Relaxed surfaces of BaRu6O12 (P4/n)

Miller indices refer to the conventional cell with roughly a = 10.0 Å, c = 9.5 Å. A slab's termination, or an adsorbate's site, needn't be the most stable one. Unless it was free, the lattice is the bulk crystal's, which may come from another functional.

A (100) slab (4 Ba, 48 O and 24 Ru atoms, net moment 10.5 μB), relaxed in r2SCAN with the first 35 atoms held:
76
Lattice="9.4522 0 0 0 9.8833 0 0 0 25.2412" pbc="T T F"
O 0.787 1.023 10.908
O 3.929 0.98 10.882
O 7.102 0.983 10.88
Ru 3.942 8.843 11.161
Ru 0.783 8.887 11.177
Ru 7.087 8.858 11.178
O 3.939 6.943 11.287
O 7.086 6.949 11.266
O 0.791 6.97 11.252
O 0.787 4.405 11.394
O 3.929 4.43 11.351
O 7.102 4.433 11.354
Ru 2.365 5.749 11.396
Ru 5.51 5.732 11.411
Ru 8.669 5.748 11.367
O 2.366 8.988 12.378
O 5.513 8.967 12.372
O 8.661 9.002 12.4
Ba 2.784 2.471 12.842
Ba 8.267 2.471 12.842
O 2.366 5.837 13.305
O 8.661 5.823 13.284
O 5.513 5.858 13.311
O 0.787 0.537 14.29
O 3.929 0.511 14.332
O 7.102 0.509 14.33
Ru 2.365 9.076 14.287
Ru 5.51 9.093 14.272
Ru 8.669 9.077 14.317
O 0.791 7.855 14.431
O 3.939 7.882 14.396
O 7.086 7.876 14.417
Ru 0.783 5.938 14.506
Ru 3.942 5.982 14.522
Ru 7.087 5.967 14.505
O 0.791 0.691 8.331
O 7.073 0.747 8.359
O 3.937 0.879 8.386
Ba 6.778 7.442 8.426
Ba 1.087 7.466 8.418
O 8.662 5.574 9.208
O 2.362 5.47 9.306
O 5.492 5.472 9.317
O 2.33 2.944 9.409
O 8.65 2.912 9.399
O 5.511 2.954 9.392
Ru 3.925 4.128 9.434
Ru 7.083 4.124 9.431
Ru 2.35 1.008 9.473
Ru 5.511 1.023 9.488
Ru 8.671 0.962 9.476
Ru 0.759 4.128 9.474
O 8.661 8.784 9.815
O 2.39 8.878 9.874
O 5.488 8.884 9.871
O 0.789 3.907 14.781
O 3.923 3.944 14.822
O 7.107 3.94 14.815
O 2.36 5.89 15.757
O 5.516 5.885 15.754
O 8.664 5.886 15.753
Ru 0.786 0.831 16.215
Ru 7.097 0.829 16.246
Ru 2.364 3.965 16.24
Ru 5.519 3.951 16.221
Ru 8.668 3.963 16.231
O 2.399 9.472 16.224
O 5.491 9.468 16.221
Ru 3.947 0.823 16.295
O 8.667 2.015 16.312
O 8.671 9.456 16.296
O 2.352 2.006 16.35
O 5.535 2 16.364
O 3.944 4.046 17.313
O 0.791 4.065 17.313
O 7.088 4.058 17.305

A (100) slab with H added as an adsorbate (4 Ba, 1 H, 48 O and 24 Ru atoms, net moment 10.1 μB), relaxed in r2SCAN with the first 38 atoms held:
77
Lattice="9.4522 0 0 0 9.8833 0 0 0 25.2412" pbc="T T F"
O 0.791 0.691 7.081
O 7.073 0.747 7.109
O 3.937 0.879 7.136
Ba 6.778 7.442 7.176
Ba 1.087 7.466 7.168
O 8.662 5.574 7.958
O 8.65 2.912 8.149
O 5.511 2.954 8.142
O 2.362 5.47 8.056
O 5.492 5.472 8.067
Ru 2.35 1.008 8.223
Ru 5.511 1.023 8.238
Ru 8.671 0.962 8.226
O 2.33 2.944 8.159
Ru 0.759 4.128 8.224
Ru 3.925 4.128 8.184
Ru 7.083 4.124 8.181
O 8.661 8.784 8.565
O 2.39 8.878 8.624
O 5.488 8.884 8.621
O 3.929 0.98 9.632
O 7.102 0.983 9.63
O 0.787 1.023 9.658
Ru 3.942 8.843 9.911
Ru 0.783 8.887 9.927
Ru 7.087 8.858 9.928
O 3.939 6.943 10.037
O 7.086 6.949 10.016
O 0.791 6.97 10.002
O 0.787 4.405 10.144
O 3.929 4.43 10.101
O 7.102 4.433 10.104
Ru 2.365 5.749 10.146
Ru 8.669 5.748 10.117
Ru 5.51 5.732 10.161
O 2.366 8.988 11.128
O 5.513 8.967 11.122
O 8.661 9.002 11.15
Ba 2.809 2.454 11.623
Ba 8.292 2.472 11.557
O 2.368 5.821 12.049
O 8.661 5.818 12.03
O 5.515 5.847 12.054
O 0.794 0.6 12.975
O 7.084 0.552 13.027
Ru 5.518 9.06 13.043
O 3.933 0.515 13.107
O 3.936 7.864 13.136
Ru 2.35 9.053 13.06
Ru 8.669 9.079 13.083
O 0.78 7.859 13.162
O 7.095 7.875 13.16
Ru 0.782 5.95 13.261
Ru 3.943 5.959 13.276
Ru 7.093 5.972 13.263
O 0.784 3.911 13.542
O 3.933 3.938 13.599
O 7.112 3.936 13.57
O 2.372 5.898 14.522
O 5.507 5.892 14.522
O 8.666 5.881 14.509
Ru 0.786 0.82 14.91
Ru 2.308 3.965 14.928
Ru 5.572 3.951 14.917
Ru 7.092 0.818 14.951
Ru 8.666 3.95 15
O 8.668 9.448 15.049
O 2.408 9.468 14.988
O 5.474 9.46 14.982
Ru 3.946 0.835 15.061
O 2.338 2.024 15.083
O 5.547 2.016 15.105
O 8.667 2.001 15.056
O 0.758 4.105 16.064
O 7.118 4.099 16.06
O 3.942 4.08 16.18
H 3.95 4.852 16.758

A (100) slab (4 Ba, 48 O and 24 Ru atoms, net moment 10.6 μB), relaxed in r2SCAN with the first 38 atoms held:
76
Lattice="9.4522 0 0 0 9.8833 0 0 0 25.2412" pbc="T T F"
O 0.791 0.691 7.081
O 7.073 0.747 7.109
O 3.937 0.879 7.136
Ba 6.778 7.442 7.176
Ba 1.087 7.466 7.168
O 8.662 5.574 7.958
O 8.65 2.912 8.149
O 5.511 2.954 8.142
O 2.362 5.47 8.056
O 5.492 5.472 8.067
Ru 2.35 1.008 8.223
Ru 5.511 1.023 8.238
Ru 8.671 0.962 8.226
O 2.33 2.944 8.159
Ru 0.759 4.128 8.224
Ru 3.925 4.128 8.184
Ru 7.083 4.124 8.181
O 8.661 8.784 8.565
O 2.39 8.878 8.624
O 5.488 8.884 8.621
O 3.929 0.98 9.632
O 7.102 0.983 9.63
O 0.787 1.023 9.658
Ru 3.942 8.843 9.911
Ru 0.783 8.887 9.927
Ru 7.087 8.858 9.928
O 3.939 6.943 10.037
O 7.086 6.949 10.016
O 0.791 6.97 10.002
O 0.787 4.405 10.144
O 3.929 4.43 10.101
O 7.102 4.433 10.104
Ru 2.365 5.749 10.146
Ru 8.669 5.748 10.117
Ru 5.51 5.732 10.161
O 2.366 8.988 11.128
O 5.513 8.967 11.122
O 8.661 9.002 11.15
Ba 2.79 2.457 11.629
Ba 8.279 2.496 11.597
O 2.372 5.821 12.046
O 8.66 5.813 12.028
O 5.512 5.846 12.052
O 0.796 0.602 12.978
O 7.079 0.553 13.03
Ru 5.517 9.061 13.044
O 3.93 0.517 13.107
O 3.934 7.866 13.143
Ru 2.347 9.052 13.061
Ru 8.667 9.083 13.081
O 0.778 7.86 13.159
O 7.093 7.878 13.157
Ru 0.785 5.946 13.26
Ru 3.942 5.963 13.279
Ru 7.09 5.972 13.265
O 0.79 3.92 13.548
O 3.925 3.936 13.589
O 7.107 3.95 13.582
O 2.36 5.896 14.513
O 5.516 5.889 14.511
O 8.666 5.896 14.512
Ru 0.783 0.834 14.912
Ru 7.091 0.833 14.951
O 8.664 2.025 15.042
Ru 2.361 3.97 15
Ru 5.52 3.955 14.982
Ru 8.667 3.974 14.993
O 2.395 9.471 14.984
O 5.485 9.464 14.978
O 8.667 9.466 15.043
Ru 3.943 0.828 15.057
O 2.346 2.011 15.095
O 5.533 2.003 15.116
O 3.942 4.047 16.072
O 0.788 4.073 16.074
O 7.091 4.065 16.067

A (100) slab with CO added as an adsorbate (4 Ba, 1 C, 49 O and 24 Ru atoms, net moment 10.6 μB), relaxed in r2SCAN with the first 38 atoms held:
78
Lattice="9.4522 0 0 0 9.8833 0 0 0 25.2412" pbc="T T F"
O 0.791 0.691 7.081
O 7.073 0.747 7.109
O 3.937 0.879 7.136
Ba 6.778 7.442 7.176
Ba 1.087 7.466 7.168
O 8.662 5.574 7.958
O 8.65 2.912 8.149
O 5.511 2.954 8.142
O 2.362 5.47 8.056
O 5.492 5.472 8.067
Ru 2.35 1.008 8.223
Ru 5.511 1.023 8.238
Ru 8.671 0.962 8.226
O 2.33 2.944 8.159
Ru 0.759 4.128 8.224
Ru 3.925 4.128 8.184
Ru 7.083 4.124 8.181
O 8.661 8.784 8.565
O 2.39 8.878 8.624
O 5.488 8.884 8.621
O 3.929 0.98 9.632
O 7.102 0.983 9.63
O 0.787 1.023 9.658
Ru 3.942 8.843 9.911
Ru 0.783 8.887 9.927
Ru 7.087 8.858 9.928
O 3.939 6.943 10.037
O 7.086 6.949 10.016
O 0.791 6.97 10.002
O 0.787 4.405 10.144
O 3.929 4.43 10.101
O 7.102 4.433 10.104
Ru 2.365 5.749 10.146
Ru 8.669 5.748 10.117
Ru 5.51 5.732 10.161
O 2.366 8.988 11.128
O 5.513 8.967 11.122
O 8.661 9.002 11.15
Ba 8.309 2.509 11.584
Ba 2.84 2.419 11.658
O 2.371 5.834 12.046
O 8.66 5.824 12.028
O 5.512 5.855 12.052
O 0.793 0.608 12.941
O 7.08 0.56 12.995
Ru 5.502 9.09 13.05
O 3.93 0.517 13.088
Ru 2.359 9.082 13.069
Ru 8.667 9.089 13.076
O 0.779 7.871 13.166
O 3.934 7.885 13.152
O 7.09 7.889 13.164
Ru 0.787 5.96 13.26
Ru 3.942 5.976 13.277
Ru 7.088 5.985 13.265
O 0.79 3.931 13.54
O 3.931 3.955 13.58
O 7.111 3.959 13.572
O 2.36 5.898 14.516
O 5.517 5.892 14.516
O 8.668 5.903 14.512
Ru 0.787 0.844 14.863
Ru 7.083 0.848 14.904
O 8.664 2.034 14.993
Ru 2.362 3.968 14.987
Ru 5.522 3.954 14.969
Ru 8.669 3.983 14.984
O 2.386 9.433 14.997
O 5.493 9.429 14.989
O 8.664 9.496 15.038
O 2.334 2.019 15.068
O 5.545 2.017 15.101
Ru 3.942 0.759 15.23
O 3.942 4.034 16.059
O 0.784 4.074 16.064
O 7.101 4.068 16.057
C 3.938 0.855 17.08
O 3.933 0.912 18.222

A (100) slab with CO added as an adsorbate (4 Ba, 1 C, 49 O and 24 Ru atoms, net moment 12.1 μB), relaxed in r2SCAN with the first 38 atoms held:
78
Lattice="9.4522 0 0 0 9.8833 0 0 0 25.2412" pbc="T T F"
O 3.944 4.046 6.678
O 0.791 4.065 6.678
O 7.088 4.058 6.686
O 2.352 2.006 7.641
O 5.535 2 7.628
Ru 3.947 0.823 7.696
Ru 7.097 0.829 7.745
O 8.667 2.015 7.68
O 8.671 9.456 7.695
Ru 0.786 0.831 7.776
Ru 2.364 3.965 7.751
Ru 5.519 3.951 7.771
Ru 8.668 3.963 7.76
O 2.399 9.472 7.768
O 5.491 9.468 7.771
O 2.36 5.89 8.235
O 5.516 5.885 8.237
O 8.664 5.886 8.238
O 0.789 3.907 9.21
O 3.923 3.944 9.169
O 7.107 3.94 9.176
Ru 0.783 5.938 9.485
Ru 3.942 5.982 9.469
Ru 7.087 5.967 9.486
O 0.791 7.855 9.56
O 3.939 7.882 9.595
O 7.086 7.876 9.574
O 0.787 0.537 9.702
O 3.929 0.511 9.659
O 7.102 0.509 9.662
Ru 2.365 9.076 9.704
Ru 5.51 9.093 9.719
Ru 8.669 9.077 9.675
O 2.366 5.837 10.686
O 8.661 5.823 10.708
O 5.513 5.858 10.68
Ba 2.784 2.471 11.15
Ba 8.267 2.471 11.15
O 2.376 9.002 11.608
O 5.527 8.982 11.613
O 8.677 8.997 11.593
O 0.792 4.337 12.422
O 3.998 4.369 12.436
Ru 5.527 5.72 12.596
Ru 8.698 5.73 12.643
O 7.132 4.438 12.718
Ru 2.392 5.669 12.678
O 3.952 6.933 12.723
O 0.831 6.954 12.783
O 7.1 6.973 12.761
Ru 0.799 8.926 12.787
Ru 3.958 8.865 12.797
Ru 7.103 8.922 12.786
O 0.768 1.045 13.096
O 3.947 1.002 13.125
O 7.126 1.03 13.153
O 2.407 8.903 14.1
O 5.512 8.938 14.103
O 8.666 8.844 14.172
Ru 0.796 4.182 14.342
O 2.357 2.961 14.446
Ru 3.941 4.196 14.356
Ru 2.369 1.023 14.491
Ru 5.512 1.075 14.525
Ru 8.688 1.019 14.554
O 5.454 3.018 14.64
O 8.74 2.976 14.643
O 5.512 5.538 14.63
O 8.707 5.596 14.723
O 2.386 5.477 14.785
Ru 7.102 4.222 14.868
O 3.937 0.904 15.602
Ba 1.095 7.536 15.588
Ba 6.775 7.477 15.587
O 0.812 0.735 15.653
O 7.083 0.871 15.651
C 7.095 4.248 16.668
O 7.116 4.427 17.825

A (100) slab (4 Ba, 48 O and 24 Ru atoms, net moment 12.2 μB), relaxed in r2SCAN with the first 38 atoms held:
76
Lattice="9.4522 0 0 0 9.8833 0 0 0 25.2412" pbc="T T F"
O 3.944 4.046 6.678
O 0.791 4.065 6.678
O 7.088 4.058 6.686
O 2.352 2.006 7.641
O 5.535 2 7.628
Ru 3.947 0.823 7.696
Ru 7.097 0.829 7.745
O 8.667 2.015 7.68
O 8.671 9.456 7.695
Ru 0.786 0.831 7.776
Ru 2.364 3.965 7.751
Ru 5.519 3.951 7.771
Ru 8.668 3.963 7.76
O 2.399 9.472 7.768
O 5.491 9.468 7.771
O 2.36 5.89 8.235
O 5.516 5.885 8.237
O 8.664 5.886 8.238
O 0.789 3.907 9.21
O 3.923 3.944 9.169
O 7.107 3.94 9.176
Ru 0.783 5.938 9.485
Ru 3.942 5.982 9.469
Ru 7.087 5.967 9.486
O 0.791 7.855 9.56
O 3.939 7.882 9.595
O 7.086 7.876 9.574
O 0.787 0.537 9.702
O 3.929 0.511 9.659
O 7.102 0.509 9.662
Ru 2.365 9.076 9.704
Ru 5.51 9.093 9.719
Ru 8.669 9.077 9.675
O 2.366 5.837 10.686
O 8.661 5.823 10.708
O 5.513 5.858 10.68
Ba 2.784 2.471 11.15
Ba 8.267 2.471 11.15
O 2.369 9.004 11.603
O 5.523 8.986 11.609
O 8.665 8.997 11.589
O 0.782 4.36 12.445
O 3.963 4.391 12.462
O 7.078 4.417 12.492
Ru 5.506 5.721 12.644
Ru 2.373 5.706 12.662
Ru 8.67 5.714 12.695
O 3.934 6.959 12.725
O 0.805 6.971 12.791
O 7.086 6.973 12.797
Ru 0.791 8.944 12.773
Ru 3.947 8.891 12.788
Ru 7.094 8.933 12.775
O 3.944 1.034 13.108
O 7.118 1.045 13.118
O 0.773 1.069 13.075
O 2.4 8.971 14.091
O 5.49 8.985 14.096
O 8.669 8.887 14.161
Ru 0.795 4.256 14.373
Ru 3.95 4.272 14.395
Ru 7.11 4.266 14.424
Ru 2.365 1.097 14.481
Ru 5.521 1.123 14.482
Ru 8.682 1.059 14.511
O 2.361 3.042 14.473
O 8.682 3.022 14.509
O 5.54 3.069 14.532
O 5.504 5.601 14.739
O 2.379 5.574 14.766
O 8.688 5.641 14.846
O 0.801 0.821 15.642
O 7.089 0.881 15.626
O 3.948 1.009 15.579
Ba 1.097 7.604 15.57
Ba 6.786 7.594 15.564
